Relaxed structures from a DFT study of MoCl5 adsorbed on amorphous SiO2 with 4.1 Si-CH3 per nm²

They can include metastable forms and reference structures, such as a clean host or a free molecule. Learned potentials proposed many of the starting structures, and made any amorphous part.

A slab (C6Cl5H24MoO54Si29, net moment 1 μB), relaxed in r2SCAN+rVV10 with the first 34 atoms held:
119
Lattice="12.0481 0 0 -0.1842 12.0409 0 0 0 32" pbc="T T F"
H 6.495 8.504 5
H 1.397 2.37 5.221
H 5.891 4.253 5.189
H 11.44 11.547 5.236
O 0.269 11.591 5.618
O 0.771 2.226 5.933
O 8.161 3.645 6.092
H 10.633 4.226 6.212
Si 6.606 3.958 6.436
Si 6.571 8.685 6.449
Si 0.771 0.764 6.654
O 7.192 10.182 6.744
H 2.94 4.14 6.884
Si 9.444 3.98 7.027
O 5.941 2.668 7.147
O 7.549 7.546 7.092
O 5.076 8.57 7.086
O 2.237 0.405 7.21
O 6.488 5.182 7.481
O 9.145 0.083 7.704
O 11.695 0.874 7.784
O 9.067 5.368 7.81
O 3.884 10.753 7.875
O 9.703 2.679 7.951
Si 7.654 6.183 7.968
Si 7.948 10.878 8
Si 3.326 0.06 8.346
Si 10.2 1.178 8.301
Si 4.285 9.267 8.312
O 8.806 9.659 8.647
O 2.967 8.441 8.835
O 6.863 11.426 9.101
O 5.329 9.28 9.562
O 2.308 11.819 9.685
Si 2.993 4.306 8.335
O 2.982 5.9 8.478
O 4.468 1.165 8.659
Si 5.355 2.519 8.665
O 4.364 3.745 8.984
O 1.775 3.632 9.173
O 7.335 6.454 9.528
Si 2.848 7.03 9.594
O 6.512 2.624 9.812
O 10.332 1.086 9.902
Si 9.227 9.487 10.203
O 1.423 6.82 10.344
O 10.704 10.054 10.44
O 11.708 3.27 10.589
O 4.151 7.024 10.577
Si 1.278 3.344 10.691
O 9.049 7.975 10.715
Si 7.102 11.451 10.711
O 9.014 3.139 10.822
Si 10.437 2.332 10.937
Si 4.988 8.39 10.91
Si 7.567 2.407 11.027
Si 7.713 7.086 10.964
Si 2.028 0.325 11.129
O 7.913 0.838 11.069
O 8.205 10.356 11.092
O 1.977 1.959 11.215
O 0.344 11.86 11.367
O 6.428 7.955 11.511
O 1.655 4.599 11.685
O 5.883 11.204 11.744
Si 1.172 6.162 11.813
O 3.974 9.243 11.839
Si 11.454 10.616 11.755
O 8.072 5.993 12.076
O 0.33 9.365 12.199
O 2.811 11.673 12.238
O 10.729 1.772 12.411
O 7.045 2.727 12.535
O 11.724 6.208 12.452
O 1.955 7.211 12.802
Si 3.388 10.308 12.908
O 10.407 11.2 12.864
H 10.393 4.311 13.195
H 8.907 3.454 13.303
Si 1.161 8.558 13.329
Si 6.006 11.181 13.405
Si 10.309 0.656 13.511
Si 8.57 5.85 13.633
H 7.116 9.065 13.672
H 8.322 10.338 13.713
O 8.746 0.973 13.849
C 9.469 4.244 13.768
O 2.274 9.595 13.849
O 6.197 0.668 13.908
Si 7.334 1.81 13.892
O 4.567 10.644 13.943
Si 11.326 6.655 14.012
O 9.734 6.962 14.005
C 7.32 10.073 14.037
O 0.065 8.048 14.395
H 6.296 5.447 14.463
H 6.741 7.147 14.602
C 7.108 6.127 14.727
H 0.337 0.661 14.805
H 9.718 3.963 14.79
H -0.063 4.398 14.861
C 11.327 0.817 15.03
H 7.284 10.06 15.129
C 11.956 5.418 15.239
H 11.216 1.804 15.485
C 7.091 2.747 15.453
H 6.064 3.119 15.483
H 0.924 5.708 15.514
H 7.763 3.579 15.63
H 11.037 0.068 15.77
Cl 3.246 0.706 15.792
H 7.348 5.989 15.783
H 11.36 5.427 16.155
H 7.197 2.033 16.273
Cl 4.119 8.817 16.569
Cl 1.284 10.31 16.926
Mo 3.508 10.924 17.008
Cl 5.74 11.543 17.155
Cl 3.298 11.288 19.198

A slab (C6Cl5H24MoO54Si29, net moment 1 μB), relaxed in r2SCAN+rVV10 with the first 34 atoms held:
119
Lattice="12.0481 0 0 -0.1842 12.0409 0 0 0 32" pbc="T T F"
H 6.495 8.504 5
H 1.397 2.37 5.221
H 5.891 4.253 5.189
H 11.44 11.547 5.236
O 0.269 11.591 5.618
O 0.771 2.226 5.933
O 8.161 3.645 6.092
H 10.633 4.226 6.212
Si 6.606 3.958 6.436
Si 6.571 8.685 6.449
Si 0.771 0.764 6.654
O 7.192 10.182 6.744
H 2.94 4.14 6.884
Si 9.444 3.98 7.027
O 5.941 2.668 7.147
O 7.549 7.546 7.092
O 5.076 8.57 7.086
O 2.237 0.405 7.21
O 6.488 5.182 7.481
O 9.145 0.083 7.704
O 11.695 0.874 7.784
O 9.067 5.368 7.81
O 3.884 10.753 7.875
O 9.703 2.679 7.951
Si 7.654 6.183 7.968
Si 7.948 10.878 8
Si 3.326 0.06 8.346
Si 10.2 1.178 8.301
Si 4.285 9.267 8.312
O 8.806 9.659 8.647
O 2.967 8.441 8.835
O 6.863 11.426 9.101
O 5.329 9.28 9.562
O 2.308 11.819 9.685
Si 2.995 4.298 8.333
O 2.989 5.894 8.466
O 4.466 1.165 8.656
Si 5.353 2.517 8.663
O 4.364 3.743 8.986
O 1.778 3.617 9.165
O 7.338 6.442 9.534
Si 2.86 7.025 9.579
O 6.509 2.615 9.806
O 10.331 1.086 9.901
Si 9.215 9.485 10.21
O 1.427 6.826 10.313
O 10.689 10.045 10.488
O 11.69 3.282 10.56
O 4.155 7.017 10.568
Si 1.26 3.329 10.676
O 9.043 7.971 10.711
Si 7.095 11.456 10.712
O 8.997 3.147 10.812
Si 10.422 2.344 10.922
Si 4.985 8.388 10.91
Si 7.557 2.403 11.024
Si 7.71 7.082 10.971
Si 2.018 0.299 11.137
O 7.922 0.838 11.067
O 8.184 10.347 11.094
O 1.933 1.936 11.213
O 0.352 11.794 11.398
O 6.424 7.952 11.511
O 1.633 4.594 11.664
O 5.865 11.233 11.736
Si 1.162 6.159 11.768
O 3.967 9.233 11.837
Si 11.414 10.603 11.82
O 8.077 6.014 12.105
O 2.803 11.651 12.244
O 10.721 1.798 12.397
O 11.702 6.264 12.369
O 0.195 9.316 12.355
O 7.013 2.725 12.521
O 1.936 7.185 12.788
Si 3.385 10.29 12.923
O 10.377 11.246 12.902
H 10.319 4.28 13.125
H 8.837 3.444 13.31
Si 1.156 8.509 13.371
Si 5.978 11.2 13.399
Si 10.292 0.714 13.525
Si 8.575 5.846 13.661
H 7.127 9.099 13.653
H 8.305 10.4 13.709
C 9.43 4.22 13.753
O 2.274 9.546 13.842
O 6.176 0.678 13.926
O 8.725 1.01 13.853
Si 7.303 1.828 13.894
O 4.561 10.64 13.942
Si 11.376 6.514 13.98
O 9.805 6.884 14.046
C 7.307 10.109 14.024
H 0.082 4.188 14.327
H 6.297 5.554 14.535
O 0.14 7.899 14.518
H 6.841 7.225 14.687
H 0.326 0.844 14.801
H 9.735 3.935 14.758
C 7.154 6.183 14.784
C 0.11 5.113 14.903
C 11.314 0.985 15.022
H 1.16 5.378 15.055
H 7.264 10.088 15.116
H 11.179 2.005 15.389
C 7.057 2.782 15.444
H 6.047 3.197 15.45
H 7.76 3.583 15.643
H 11.052 0.299 15.828
H 7.421 6.017 15.829
H 11.726 4.933 15.885
Cl 10.124 9.63 15.85
H 7.114 2.066 16.268
Cl 1.091 10.585 16.515
Mo 11.874 8.703 16.929
Cl 1.701 7.439 17.043
Cl 10.545 6.83 17.356
Cl 11.589 9.359 19.043

A slab (C6Cl5H24MoO54Si29, net moment 1 μB), relaxed in r2SCAN+rVV10 with the first 34 atoms held:
119
Lattice="12.0481 0 0 -0.1842 12.0409 0 0 0 32" pbc="T T F"
H 6.495 8.504 5
H 1.397 2.37 5.221
H 5.891 4.253 5.189
H 11.44 11.547 5.236
O 0.269 11.591 5.618
O 0.771 2.226 5.933
O 8.161 3.645 6.092
H 10.633 4.226 6.212
Si 6.606 3.958 6.436
Si 6.571 8.685 6.449
Si 0.771 0.764 6.654
O 7.192 10.182 6.744
H 2.94 4.14 6.884
Si 9.444 3.98 7.027
O 5.941 2.668 7.147
O 7.549 7.546 7.092
O 5.076 8.57 7.086
O 2.237 0.405 7.21
O 6.488 5.182 7.481
O 9.145 0.083 7.704
O 11.695 0.874 7.784
O 9.067 5.368 7.81
O 3.884 10.753 7.875
O 9.703 2.679 7.951
Si 7.654 6.183 7.968
Si 7.948 10.878 8
Si 3.326 0.06 8.346
Si 10.2 1.178 8.301
Si 4.285 9.267 8.312
O 8.806 9.659 8.647
O 2.967 8.441 8.835
O 6.863 11.426 9.101
O 5.329 9.28 9.562
O 2.308 11.819 9.685
Si 2.994 4.305 8.335
O 2.983 5.9 8.478
O 4.468 1.165 8.659
Si 5.355 2.519 8.666
O 4.364 3.745 8.984
O 1.776 3.632 9.173
O 7.335 6.453 9.528
Si 2.848 7.03 9.594
O 6.512 2.624 9.813
O 10.332 1.086 9.902
Si 9.226 9.487 10.203
O 1.423 6.82 10.344
O 10.704 10.053 10.44
O 11.708 3.27 10.589
O 4.151 7.024 10.577
Si 1.278 3.343 10.691
O 9.049 7.975 10.714
Si 7.102 11.451 10.711
O 9.014 3.139 10.823
Si 10.437 2.332 10.938
Si 4.988 8.39 10.91
Si 7.567 2.407 11.028
Si 7.713 7.086 10.964
Si 2.028 0.325 11.13
O 7.913 0.838 11.069
O 8.205 10.355 11.092
O 1.977 1.959 11.215
O 0.344 11.859 11.367
O 6.428 7.955 11.511
O 1.655 4.599 11.685
O 5.882 11.203 11.744
Si 1.171 6.161 11.813
O 3.974 9.243 11.839
Si 11.454 10.616 11.755
O 8.072 5.993 12.076
O 0.33 9.365 12.2
O 2.81 11.672 12.239
O 10.729 1.772 12.412
O 7.045 2.727 12.536
O 11.723 6.208 12.45
O 1.955 7.21 12.801
Si 3.388 10.307 12.908
O 10.406 11.199 12.864
H 10.393 4.313 13.195
H 8.907 3.454 13.304
Si 1.161 8.557 13.329
Si 6.006 11.18 13.405
Si 10.309 0.656 13.512
Si 8.569 5.85 13.634
H 7.117 9.064 13.665
H 8.322 10.337 13.714
O 8.747 0.973 13.85
C 9.468 4.245 13.77
O 2.274 9.594 13.85
O 6.198 0.666 13.908
Si 7.334 1.809 13.893
O 4.566 10.645 13.944
Si 11.326 6.654 14.011
O 9.733 6.962 14.005
C 7.32 10.07 14.035
O 0.065 8.046 14.394
H 6.295 5.449 14.466
H 6.739 7.15 14.599
C 7.107 6.129 14.727
H 0.339 0.657 14.803
H 9.719 3.964 14.791
H -0.059 4.397 14.855
C 11.329 0.813 15.03
H 7.281 10.054 15.126
C 11.956 5.415 15.237
H 11.219 1.798 15.487
C 7.09 2.746 15.454
H 6.064 3.118 15.482
H 0.923 5.709 15.514
H 7.762 3.577 15.632
H 11.041 0.062 15.769
Cl 3.251 0.686 15.816
H 7.348 5.995 15.783
H 11.358 5.42 16.151
H 7.194 2.031 16.274
Cl 4.15 8.791 16.547
Cl 1.307 10.269 16.93
Mo 3.53 10.891 17.007
Cl 5.758 11.523 17.149
Cl 3.329 11.231 19.201

A slab (C6Cl5H24MoO54Si29, net moment 1 μB), relaxed in r2SCAN+rVV10 with the first 34 atoms held:
119
Lattice="12.0481 0 0 -0.1842 12.0409 0 0 0 32" pbc="T T F"
H 6.495 8.504 5
H 1.397 2.37 5.221
H 5.891 4.253 5.189
H 11.44 11.547 5.236
O 0.269 11.591 5.618
O 0.771 2.226 5.933
O 8.161 3.645 6.092
H 10.633 4.226 6.212
Si 6.606 3.958 6.436
Si 6.571 8.685 6.449
Si 0.771 0.764 6.654
O 7.192 10.182 6.744
H 2.94 4.14 6.884
Si 9.444 3.98 7.027
O 5.941 2.668 7.147
O 7.549 7.546 7.092
O 5.076 8.57 7.086
O 2.237 0.405 7.21
O 6.488 5.182 7.481
O 9.145 0.083 7.704
O 11.695 0.874 7.784
O 9.067 5.368 7.81
O 3.884 10.753 7.875
O 9.703 2.679 7.951
Si 7.654 6.183 7.968
Si 7.948 10.878 8
Si 3.326 0.06 8.346
Si 10.2 1.178 8.301
Si 4.285 9.267 8.312
O 8.806 9.659 8.647
O 2.967 8.441 8.835
O 6.863 11.426 9.101
O 5.329 9.28 9.562
O 2.308 11.819 9.685
Si 2.998 4.306 8.335
O 2.995 5.9 8.479
O 4.469 1.165 8.66
Si 5.356 2.518 8.665
O 4.366 3.744 8.986
O 1.781 3.631 9.173
O 7.332 6.454 9.528
Si 2.853 7.031 9.595
O 6.514 2.627 9.81
O 10.338 1.086 9.899
Si 9.222 9.485 10.204
O 1.426 6.81 10.338
O 10.704 10.041 10.437
O 11.712 3.272 10.585
O 4.147 7.033 10.586
Si 1.282 3.34 10.689
O 9.044 7.974 10.716
Si 7.107 11.461 10.712
O 9.021 3.145 10.816
Si 10.442 2.333 10.931
Si 4.986 8.4 10.919
O 7.933 0.845 11.049
Si 7.575 2.411 11.019
Si 7.707 7.086 10.965
Si 2.022 0.316 11.129
O 8.202 10.356 11.093
O 1.977 1.953 11.218
O 0.336 11.855 11.352
O 6.428 7.96 11.513
O 1.663 4.591 11.688
Si 11.461 10.602 11.747
Si 1.177 6.156 11.808
O 5.89 11.247 11.755
O 3.985 9.257 11.857
O 8.069 5.99 12.072
O 0.345 9.359 12.191
O 2.79 11.664 12.247
O 10.738 1.763 12.4
O 11.726 6.207 12.437
O 7.049 2.722 12.529
O 1.961 7.201 12.797
Si 3.385 10.31 12.938
O 10.416 11.183 12.861
H 10.408 4.329 13.11
H 8.952 3.427 13.276
Si 1.169 8.548 13.327
Si 5.993 11.212 13.418
Si 10.312 0.642 13.491
Si 8.58 5.827 13.623
C 9.507 4.234 13.718
H 7.07 9.083 13.733
H 8.304 10.332 13.708
O 8.745 0.945 13.81
Si 7.358 1.815 13.887
O 2.274 9.579 13.867
O 6.2 0.694 13.954
Si 11.336 6.641 14.003
O 9.741 6.938 14.009
O 4.559 10.685 13.952
C 7.302 10.099 14.057
Cl 3.194 2.248 14.319
H 6.304 5.412 14.45
O 0.065 8.037 14.386
H 6.758 7.104 14.622
H 9.806 3.96 14.727
C 7.122 6.08 14.726
H 0.329 0.728 14.78
H -0.021 4.379 14.804
C 11.315 0.833 15.012
H 7.289 10.12 15.15
C -0.058 5.391 15.206
H 11.16 1.815 15.464
C 7.215 2.762 15.453
H 6.231 3.228 15.529
H 0.959 5.683 15.479
H 7.961 3.531 15.616
H 11.07 0.074 15.757
H 7.357 5.918 15.779
H 11.405 5.37 16.128
H 7.292 2.035 16.265
Mo 3.126 2.11 16.526
Cl 2.311 11.941 16.47
Cl 3.782 4.326 16.744
Cl 1.217 2.627 17.574
Cl 4.844 1.523 17.838

A slab (C6Cl5H24MoO54Si29, net moment 1 μB), relaxed in r2SCAN+rVV10 with the first 34 atoms held:
119
Lattice="12.0481 0 0 -0.1842 12.0409 0 0 0 32" pbc="T T F"
H 6.495 8.504 5
H 1.397 2.37 5.221
H 5.891 4.253 5.189
H 11.44 11.547 5.236
O 0.269 11.591 5.618
O 0.771 2.226 5.933
O 8.161 3.645 6.092
H 10.633 4.226 6.212
Si 6.606 3.958 6.436
Si 6.571 8.685 6.449
Si 0.771 0.764 6.654
O 7.192 10.182 6.744
H 2.94 4.14 6.884
Si 9.444 3.98 7.027
O 5.941 2.668 7.147
O 7.549 7.546 7.092
O 5.076 8.57 7.086
O 2.237 0.405 7.21
O 6.488 5.182 7.481
O 9.145 0.083 7.704
O 11.695 0.874 7.784
O 9.067 5.368 7.81
O 3.884 10.753 7.875
O 9.703 2.679 7.951
Si 7.654 6.183 7.968
Si 7.948 10.878 8
Si 3.326 0.06 8.346
Si 10.2 1.178 8.301
Si 4.285 9.267 8.312
O 8.806 9.659 8.647
O 2.967 8.441 8.835
O 6.863 11.426 9.101
O 5.329 9.28 9.562
O 2.308 11.819 9.685
Si 2.992 4.305 8.336
O 2.985 5.899 8.481
O 4.469 1.165 8.659
Si 5.355 2.519 8.666
O 4.362 3.744 8.984
O 1.774 3.631 9.173
O 7.333 6.46 9.527
Si 2.852 7.031 9.596
O 6.514 2.63 9.81
O 10.329 1.085 9.903
Si 9.237 9.495 10.199
O 1.425 6.819 10.345
O 10.717 10.054 10.431
O 11.711 3.262 10.597
O 4.154 7.027 10.578
Si 1.283 3.338 10.693
O 9.051 7.983 10.715
Si 7.106 11.45 10.711
O 9.015 3.141 10.825
Si 10.436 2.328 10.94
Si 4.981 8.4 10.917
Si 7.565 2.41 11.028
Si 7.705 7.109 10.953
Si 2.036 0.321 11.135
O 7.906 0.841 11.069
O 8.223 10.368 11.088
O 1.986 1.957 11.215
O 0.346 11.867 11.368
O 6.429 7.968 11.513
O 1.657 4.597 11.685
O 5.892 11.179 11.741
Si 1.175 6.158 11.812
O 3.958 9.243 11.842
Si 11.46 10.62 11.75
O 8.081 5.997 12.055
O 0.335 9.368 12.194
O 2.808 11.665 12.247
O 10.715 1.771 12.419
O 7.048 2.735 12.535
O 11.724 6.201 12.451
O 1.95 7.209 12.804
Si 3.389 10.304 12.932
O 10.405 11.197 12.857
H 8.885 3.444 13.331
H 10.394 4.274 13.25
Si 1.165 8.562 13.326
Si 6.003 11.174 13.404
Si 10.29 0.648 13.511
Si 8.624 5.847 13.572
H 8.302 10.246 13.586
O 8.727 0.964 13.845
C 9.449 4.232 13.794
O 6.177 0.667 13.886
Si 7.314 1.807 13.892
O 2.268 9.591 13.867
O 4.58 10.627 13.946
Si 11.348 6.655 14.014
O 9.744 6.955 13.986
H 7.054 9.069 13.99
C 7.343 10.118 14.081
O 0.061 8.057 14.39
H 0.314 0.707 14.814
H 9.653 4 14.836
Cl 6.974 6.17 14.764
H 11.889 4.39 14.949
C 11.298 0.807 15.038
H 7.474 10.344 15.142
C -0.05 5.434 15.236
H 6.06 3.181 15.434
H 1.016 5.641 15.353
H 11.139 1.774 15.521
C 7.056 2.732 15.455
H 7.766 3.512 15.701
H 11.035 0.026 15.754
H 11.529 5.581 16.211
H 7.063 1.998 16.265
H 6.435 8.706 16.433
H 5.211 7.484 16.959
Cl 9.018 8.42 17.121
C 6.104 8.04 17.221
Cl 9.085 5.255 17.541
Mo 7.631 6.912 18.145
H 5.932 8.611 18.152
Cl 5.996 5.312 18.294
Cl 7.898 7.454 20.268

A slab (C6Cl5H24MoO54Si29, net moment 1 μB), relaxed in r2SCAN+rVV10 with the first 34 atoms held:
119
Lattice="12.0481 0 0 -0.1842 12.0409 0 0 0 32" pbc="T T F"
H 6.5 8.5 5
H 1.4 2.37 5.22
H 5.89 4.25 5.19
H 11.44 11.55 5.24
O 0.27 11.59 5.62
O 0.77 2.23 5.93
O 8.16 3.64 6.09
H 10.63 4.23 6.21
Si 6.61 3.96 6.44
Si 6.57 8.68 6.45
Si 0.77 0.76 6.65
O 7.19 10.18 6.74
H 2.94 4.14 6.88
Si 9.44 3.98 7.03
O 7.55 7.55 7.09
O 5.08 8.57 7.09
O 2.24 0.4 7.21
O 5.94 2.67 7.15
O 6.49 5.18 7.48
O 9.14 0.08 7.7
O 11.7 0.87 7.78
O 9.07 5.37 7.81
O 3.88 10.75 7.88
O 9.7 2.68 7.95
Si 7.65 6.18 7.97
Si 7.95 10.88 8
Si 10.2 1.18 8.3
Si 4.28 9.27 8.31
Si 3.33 0.06 8.35
O 8.81 9.66 8.65
O 2.97 8.44 8.84
O 6.86 11.43 9.1
O 5.33 9.28 9.56
O 2.31 11.82 9.68
Si 2.995 4.306 8.332
O 2.992 5.9 8.475
O 4.475 1.162 8.663
Si 5.357 2.519 8.669
O 4.362 3.742 8.985
O 1.775 3.637 9.171
O 7.328 6.455 9.528
Si 2.852 7.027 9.594
O 6.512 2.63 9.819
O 10.332 1.085 9.899
Si 9.225 9.485 10.206
O 1.424 6.814 10.337
O 10.705 10.047 10.435
O 11.711 3.265 10.587
O 4.151 7.024 10.582
Si 1.282 3.342 10.688
O 9.042 7.975 10.72
Si 7.102 11.454 10.709
O 9.018 3.139 10.824
Si 10.44 2.329 10.937
Si 4.983 8.396 10.912
Si 7.57 2.408 11.03
Si 7.705 7.086 10.965
Si 2.03 0.325 11.126
O 7.916 0.84 11.067
O 8.206 10.36 11.091
O 1.986 1.96 11.21
O 0.338 11.874 11.345
O 6.423 7.958 11.515
O 1.653 4.598 11.686
Si 11.466 10.619 11.738
O 5.883 11.21 11.742
Si 1.166 6.159 11.805
O 3.963 9.243 11.841
O 8.062 5.982 12.067
O 0.367 9.38 12.163
O 2.797 11.666 12.243
O 10.732 1.765 12.409
O 11.714 6.21 12.435
O 7.055 2.722 12.543
O 1.947 7.208 12.797
Si 3.385 10.308 12.921
O 10.424 11.19 12.86
H 10.412 4.313 13.18
H 8.942 3.429 13.313
Si 1.161 8.565 13.312
Si 6.004 11.179 13.403
Si 10.318 0.645 13.506
Si 8.57 5.831 13.62
H 8.32 10.318 13.649
O 8.755 0.956 13.844
C 9.491 4.238 13.759
H 7.098 9.063 13.77
O 6.203 0.663 13.922
Si 7.346 1.797 13.895
O 2.27 9.59 13.864
O 4.573 10.637 13.94
Si 11.315 6.667 13.992
O 9.72 6.957 13.99
C 7.333 10.093 14.042
H 6.301 5.404 14.442
O 0.034 8.074 14.354
H 6.738 7.107 14.6
C 7.108 6.086 14.718
H 0.352 0.701 14.789
H 9.752 3.979 14.784
H -0.037 4.43 14.87
C 11.338 0.81 15.024
H 7.356 10.157 15.132
C -0.082 5.455 15.233
H 11.192 1.782 15.499
C 7.127 2.728 15.464
H 6.114 3.134 15.501
H 0.93 5.768 15.501
Cl 3.817 7.174 15.504
H 11.08 0.036 15.749
H 7.826 3.536 15.651
H 7.343 5.943 15.774
H 11.373 5.471 16.151
H 7.214 2.003 16.277
Cl 3.732 10.79 17.144
Mo 3.776 8.561 17.239
Cl 1.473 8.539 17.302
Cl 6.091 8.636 17.293
Cl 3.807 7.674 19.293
